Relaxed structures: F-43m BeTe(100) on P63/mmc CuAlO2(10-10)

4 cells of BeTe(100) on 2 of CuAlO2(10-10), with [010] along [1-210]; the film is strained by +0.4% and +0.1% in the plane and −0.1% along its normal. The learned potential PET-MAD placed the film on the substrate, for up to three pairs of terminations. DFT then relaxed up to 6 Å on each side of the interface, with the rest of the substrate held and the rest of the film rigid, and the same atoms of each slab alone.

The interface (32 Al, 28 Be, 32 Cu, 64 O and 28 Te atoms), relaxed in r2SCAN+rVV10:
184
Lattice="5.667 0 0 0 11.297 0 0 0 51.84" pbc="T T F"
Cu 0 2.819 6.729
Cu 2.834 2.819 6.729
O 0 0.961 6.758
O 2.833 0.961 6.758
O 2.831 4.678 6.76
O 5.665 4.678 6.76
Al 1.416 0.203 7.577
Al 4.25 0.203 7.577
Al 1.415 5.437 7.576
Al 4.249 5.437 7.576
O 2.831 6.596 8.286
O 5.665 6.596 8.286
O 2.833 10.343 8.288
O 5.666 10.343 8.288
Cu 2.831 8.469 8.386
Cu 5.665 8.469 8.386
O 1.417 0.965 9.264
O 4.251 0.965 9.264
Cu 1.416 2.822 9.262
Cu 4.249 2.822 9.262
O 1.416 4.679 9.264
O 4.249 4.679 9.264
Al 2.833 5.67 10.022
Al 5.666 5.67 10.022
Al 0 11.273 10.023
Al 2.833 11.273 10.023
O 1.416 6.624 10.835
O 4.25 6.624 10.835
Cu 1.418 8.472 10.827
Cu 4.251 8.472 10.827
O 1.417 10.319 10.837
O 4.251 10.319 10.837
O 0 0.956 11.668
O 2.834 0.956 11.668
Cu 0.001 2.824 11.665
Cu 2.834 2.824 11.665
O 2.833 4.691 11.668
O 5.666 4.691 11.668
Al 1.417 0 12.485
Al 4.25 0 12.485
Al 1.417 5.649 12.485
Al 4.25 5.649 12.485
O 0 6.611 13.303
O 2.834 6.611 13.303
Cu 0 8.473 13.303
Cu 2.834 8.473 13.303
O 0 10.334 13.303
O 2.834 10.334 13.303
O 1.417 0.963 14.121
O 4.25 0.963 14.121
Cu 1.417 2.824 14.121
Cu 4.25 2.824 14.121
O 1.417 4.686 14.121
O 4.25 4.686 14.121
Al 0 0 14.939
Al 2.834 0 14.939
Al 0 5.649 14.939
Al 2.834 5.649 14.939
O 1.417 6.611 15.757
O 4.25 6.611 15.757
Cu 1.417 8.473 15.757
Cu 4.25 8.473 15.757
O 1.417 10.334 15.757
O 4.25 10.334 15.757
O 0 0.963 16.575
O 2.834 0.963 16.575
Cu 0 2.824 16.575
Cu 2.834 2.824 16.575
O 0 4.686 16.575
O 2.834 4.686 16.575
Al 1.417 0 17.393
Al 4.25 0 17.393
Al 1.417 5.649 17.393
Al 4.25 5.649 17.393
O 0 6.611 18.211
O 2.834 6.611 18.211
Cu 0 8.473 18.211
Cu 2.834 8.473 18.211
O 0 10.334 18.211
O 2.834 10.334 18.211
O 1.417 0.963 19.029
O 4.25 0.963 19.029
Cu 1.417 2.824 19.029
Cu 4.25 2.824 19.029
O 1.417 4.686 19.029
O 4.25 4.686 19.029
Al 0 0 19.847
Al 2.834 0 19.847
Al 0 5.649 19.847
Al 2.834 5.649 19.847
O 1.413 6.608 20.663
O 4.248 6.609 20.667
Cu 1.417 8.473 20.673
Cu 4.25 8.473 20.667
O 1.421 10.338 20.664
O 4.252 10.336 20.667
O 0.004 0.966 21.49
O 2.842 0.971 21.488
Cu 2.836 2.826 21.496
Cu 5.665 2.822 21.496
O 2.829 4.682 21.49
O 5.659 4.677 21.488
Al 1.428 0.018 22.302
Al 4.257 0.011 22.3
Al 1.406 5.63 22.301
Al 4.244 5.637 22.3
O 0.002 6.603 23.106
O 2.808 6.63 23.084
Cu 2.856 8.487 23.09
Cu 5.645 8.458 23.091
O 0.026 10.315 23.085
O 2.832 10.341 23.106
Cu 1.417 2.824 23.911
Cu 4.25 2.824 23.905
O 1.419 0.962 23.989
O 4.278 0.974 23.984
O 1.415 4.687 23.99
O 4.222 4.674 23.983
Al 2.84 5.802 24.72
Al 5.661 11.143 24.72
Al 5.616 5.721 24.754
Al 2.885 11.223 24.754
O 4.238 6.588 25.509
O 4.263 10.357 25.51
O 1.38 6.415 25.692
Cu 4.253 8.472 25.738
O 1.453 10.531 25.692
Cu 1.397 8.467 26.38
Be 1.317 6.036 27.204
Be 1.519 10.908 27.203
Te 2.896 1.398 27.879
Te 5.608 4.248 27.878
Te 2.888 7.289 28.357
Te 5.619 9.654 28.36
Be 1.419 2.823 29.34
Be 4.176 0.024 29.509
Be 4.326 5.622 29.508
Be 1.42 8.469 29.838
Te 0.008 1.438 30.848
Te 2.83 4.206 30.849
Te 5.652 6.989 31.053
Te 2.853 9.952 31.053
Be 4.252 2.822 32.31
Be 1.386 0.047 32.367
Be 1.451 5.596 32.367
Be 4.252 8.47 32.397
Te 2.836 1.41 33.765
Te 0.002 4.234 33.765
Te 2.836 7.058 33.765
Te 0.002 9.883 33.765
Be 1.419 2.822 35.174
Be 4.252 5.646 35.174
Be 1.419 8.47 35.174
Be 4.252 11.295 35.174
Te 0.002 1.41 36.583
Te 2.836 4.234 36.583
Te 0.002 7.058 36.583
Te 2.836 9.883 36.583
Be 4.252 2.822 37.992
Be 1.419 5.646 37.992
Be 4.252 8.47 37.992
Be 1.419 11.295 37.992
Te 2.836 1.41 39.402
Te 0.002 4.234 39.402
Te 2.836 7.058 39.402
Te 0.002 9.883 39.402
Be 1.419 2.822 40.811
Be 4.252 5.646 40.811
Be 1.419 8.47 40.811
Be 4.252 11.295 40.811
Te 0.012 1.419 42.209
Te 2.827 4.223 42.215
Te 0.012 7.068 42.209
Te 2.827 9.872 42.215
Be 1.414 0 43.66
Be 4.254 2.819 43.663
Be 1.414 5.649 43.66
Be 4.254 8.468 43.663
Be 1.434 2.847 44.86
Be 1.434 8.495 44.86
Te 2.968 1.271 45.122
Te 5.524 4.378 45.121
Te 2.968 6.92 45.122
Te 5.524 10.027 45.121

The strained slab of F-43m BeTe(100) alone (28 Be and 28 Te atoms), relaxed in r2SCAN+rVV10:
56
Lattice="5.667 0 0 0 11.297 0 0 0 30.24" pbc="T T F"
Be 1.415 0.003 6.496
Te 2.963 1.583 6.582
Te 5.557 4.178 6.576
Te 2.893 7.15 6.581
Te 5.508 9.743 6.591
Be 1.093 5.961 7.265
Be 1.379 2.859 8.047
Be 4.178 5.607 8.023
Be 1.46 8.505 8.037
Be 4.238 0.022 8.055
Te 0 1.412 9.489
Te 2.82 4.225 9.514
Te 0.01 7.041 9.485
Te 2.823 9.909 9.496
Be 1.407 0.01 10.896
Be 4.255 2.81 10.896
Be 1.425 5.63 10.91
Be 4.213 8.507 10.902
Te 2.833 1.407 12.303
Te 0 4.231 12.303
Te 2.833 7.055 12.303
Te 0 9.879 12.303
Be 1.416 2.819 13.712
Be 4.25 5.643 13.712
Be 1.416 8.467 13.712
Be 4.25 11.291 13.712
Te 0 1.407 15.121
Te 2.833 4.231 15.121
Te 0 7.055 15.121
Te 2.833 9.879 15.121
Be 4.25 2.819 16.53
Be 1.416 5.643 16.53
Be 4.25 8.467 16.53
Be 1.416 11.291 16.53
Te 2.833 1.407 17.939
Te 0 4.231 17.939
Te 2.833 7.055 17.939
Te 0 9.879 17.939
Be 1.416 2.819 19.348
Be 4.25 5.643 19.348
Be 1.416 8.467 19.348
Be 4.25 11.291 19.348
Te 0.009 1.416 20.747
Te 0.009 7.065 20.747
Te 2.825 4.22 20.752
Te 2.825 9.869 20.752
Be 4.251 2.816 22.201
Be 1.412 5.646 22.198
Be 4.251 8.464 22.201
Be 1.412 11.294 22.198
Be 1.432 2.843 23.397
Be 1.432 8.492 23.397
Te 2.966 1.268 23.659
Te 5.522 4.375 23.659
Te 2.966 6.916 23.659
Te 5.522 10.024 23.659

The interface (32 Al, 28 Be, 32 Cu, 64 O and 28 Te atoms), relaxed in r2SCAN+rVV10:
184
Lattice="5.667 0 0 0 11.297 0 0 0 56" pbc="T T F"
O 0 0.961 7.391
O 2.833 0.961 7.391
Cu 0 2.819 7.362
Cu 2.834 2.819 7.362
O 2.831 4.678 7.393
O 5.665 4.678 7.393
Al 1.416 0.203 8.21
Al 4.25 0.203 8.21
Al 1.415 5.437 8.209
Al 4.249 5.437 8.209
O 2.831 6.596 8.919
O 5.665 6.596 8.919
O 2.833 10.343 8.921
O 5.666 10.343 8.921
Cu 2.831 8.469 9.02
Cu 5.665 8.469 9.02
O 1.417 0.965 9.897
O 4.251 0.965 9.897
Cu 1.416 2.822 9.895
Cu 4.249 2.822 9.895
O 1.416 4.679 9.898
O 4.249 4.679 9.898
Al 2.833 5.67 10.655
Al 5.666 5.67 10.655
Al 0 11.273 10.656
Al 2.833 11.273 10.656
O 1.416 6.624 11.469
O 4.25 6.624 11.469
Cu 1.418 8.472 11.46
Cu 4.251 8.472 11.46
O 1.417 10.319 11.47
O 4.251 10.319 11.47
O 0 0.956 12.301
O 2.834 0.956 12.301
Cu 0.001 2.824 12.298
Cu 2.834 2.824 12.298
O 2.833 4.691 12.301
O 5.666 4.691 12.301
Al 1.417 0 13.118
Al 4.25 0 13.118
Al 1.417 5.649 13.118
Al 4.25 5.649 13.118
O 0 6.611 13.936
O 2.834 6.611 13.936
Cu 0 8.473 13.936
Cu 2.834 8.473 13.936
O 0 10.334 13.936
O 2.834 10.334 13.936
O 1.417 0.963 14.754
O 4.25 0.963 14.754
Cu 1.417 2.824 14.754
Cu 4.25 2.824 14.754
O 1.417 4.686 14.754
O 4.25 4.686 14.754
Al 0 0 15.572
Al 2.834 0 15.572
Al 0 5.649 15.572
Al 2.834 5.649 15.572
O 1.417 6.611 16.39
O 4.25 6.611 16.39
Cu 1.417 8.473 16.39
Cu 4.25 8.473 16.39
O 1.417 10.334 16.39
O 4.25 10.334 16.39
O 0 0.963 17.208
O 2.834 0.963 17.208
Cu 0 2.824 17.208
Cu 2.834 2.824 17.208
O 0 4.686 17.208
O 2.834 4.686 17.208
Al 1.417 0 18.026
Al 4.25 0 18.026
Al 1.417 5.649 18.026
Al 4.25 5.649 18.026
O 0 6.611 18.844
O 2.834 6.611 18.844
Cu 0 8.473 18.844
Cu 2.834 8.473 18.844
O 0 10.334 18.844
O 2.834 10.334 18.844
O 1.417 0.963 19.662
O 4.25 0.963 19.662
Cu 1.417 2.824 19.662
Cu 4.25 2.824 19.662
O 1.417 4.686 19.662
O 4.25 4.686 19.662
Al 0 0 20.48
Al 2.834 0 20.48
Al 0 5.649 20.48
Al 2.834 5.649 20.48
O 1.417 6.605 21.297
O 4.25 6.606 21.297
Cu 1.417 8.473 21.299
Cu 4.251 8.473 21.299
O 1.417 10.341 21.297
O 4.251 10.341 21.298
O 0.002 0.977 22.126
O 2.834 0.976 22.126
Cu 0 2.825 22.13
Cu 2.834 2.825 22.129
O 2.833 4.674 22.127
O 5.666 4.673 22.127
Al 1.419 0.025 22.938
Al 4.251 0.027 22.939
Al 1.416 5.623 22.939
Al 4.249 5.625 22.938
O 2.832 6.616 23.703
O 5.666 6.616 23.698
Cu 0 8.474 23.712
Cu 2.834 8.474 23.701
O 0.002 10.331 23.698
O 2.835 10.331 23.702
Cu 1.42 2.824 24.561
Cu 4.248 2.828 24.561
O 1.419 0.956 24.66
O 4.252 0.962 24.655
O 1.416 4.689 24.656
O 4.248 4.695 24.661
Al 2.832 5.843 25.379
Al 5.662 5.841 25.369
Al 0.006 11.108 25.368
Al 2.836 11.106 25.377
O 1.407 6.593 26.186
O 4.252 6.609 26.189
Cu 1.398 8.466 26.22
Cu 4.27 8.482 26.219
O 1.415 10.341 26.189
O 4.261 10.356 26.185
Te 2.828 2.842 28.461
Te 2.831 8.491 28.714
Be 3.869 1.801 30.237
Be 1.788 3.884 30.236
Be 3.871 7.437 30.412
Be 1.785 9.544 30.411
Te 5.662 2.843 31.515
Te 2.84 0.058 31.578
Te 2.816 5.627 31.579
Te 5.662 8.491 31.62
Be 1.391 1.431 32.99
Be 4.265 4.255 32.99
Be 1.394 7.05 33.013
Be 4.262 9.934 33.012
Te 0 0.03 34.412
Te 2.828 2.843 34.39
Te 5.656 5.656 34.412
Te 2.828 8.492 34.394
Be 4.245 1.431 35.807
Be 1.411 4.255 35.807
Be 4.245 7.08 35.807
Be 1.411 9.904 35.807
Te 2.828 0.019 37.216
Te 5.661 2.843 37.216
Te 2.828 5.667 37.216
Te 5.661 8.492 37.216
Be 1.411 1.431 38.625
Be 4.245 4.255 38.625
Be 1.411 7.08 38.625
Be 4.245 9.904 38.625
Te 5.661 0.019 40.034
Te 2.828 2.843 40.034
Te 5.661 5.667 40.034
Te 2.828 8.492 40.034
Be 4.245 1.431 41.443
Be 1.411 4.255 41.443
Be 4.245 7.08 41.443
Be 1.411 9.904 41.443
Te 2.828 0.019 42.852
Te 5.661 2.843 42.852
Te 2.828 5.667 42.852
Te 5.661 8.492 42.852
Be 1.387 1.452 44.255
Be 4.265 4.235 44.255
Be 1.387 7.1 44.255
Be 4.265 9.884 44.255
Te 5.66 0.019 45.68
Te 2.826 2.842 45.674
Te 5.66 5.668 45.68
Te 2.826 8.491 45.674
Be 3.848 1.04 46.923
Be 1.798 4.641 46.92
Be 3.848 6.688 46.923
Be 1.798 10.29 46.92
Te 2.814 0.025 48.678
Te 2.814 5.673 48.678

The strained slab of F-43m BeTe(100) alone (28 Be and 28 Te atoms), relaxed in r2SCAN+rVV10:
56
Lattice="5.667 0 0 0 11.297 0 0 0 33.6" pbc="T T F"
Te 2.826 2.844 6.737
Te 2.826 8.492 6.737
Be 3.863 1.811 8.479
Be 1.79 3.878 8.478
Be 3.863 7.46 8.479
Be 1.79 9.527 8.478
Te 2.826 0.02 9.746
Te 5.66 2.845 9.742
Te 2.826 5.669 9.746
Te 5.66 8.494 9.742
Be 1.391 1.415 11.172
Be 4.262 4.274 11.173
Be 1.391 7.063 11.172
Be 4.262 9.923 11.173
Te 5.659 0.021 12.583
Te 2.825 2.845 12.561
Te 5.659 5.669 12.583
Te 2.825 8.493 12.561
Be 4.242 1.432 13.975
Be 1.408 4.256 13.975
Be 4.242 7.08 13.975
Be 1.408 9.905 13.975
Te 2.825 0.02 15.384
Te 5.658 2.844 15.384
Te 2.825 5.668 15.384
Te 5.658 8.492 15.384
Be 1.408 1.432 16.793
Be 4.242 4.256 16.793
Be 1.408 7.08 16.793
Be 4.242 9.905 16.793
Te 5.658 0.02 18.202
Te 2.825 2.844 18.202
Te 5.658 5.668 18.202
Te 2.825 8.492 18.202
Be 4.242 1.432 19.611
Be 1.408 4.256 19.611
Be 4.242 7.08 19.611
Be 1.408 9.905 19.611
Te 2.825 0.02 21.02
Te 5.658 2.844 21.02
Te 2.825 5.668 21.02
Te 5.658 8.492 21.02
Be 1.384 1.452 22.423
Be 4.262 4.236 22.423
Be 1.384 7.101 22.423
Be 4.262 9.885 22.423
Te 5.657 0.02 23.848
Te 2.823 2.843 23.842
Te 5.657 5.668 23.848
Te 2.823 8.492 23.842
Be 3.845 1.041 25.091
Be 1.795 4.642 25.088
Be 3.845 6.689 25.091
Be 1.795 10.291 25.088
Te 2.811 0.026 26.847
Te 2.811 5.674 26.847
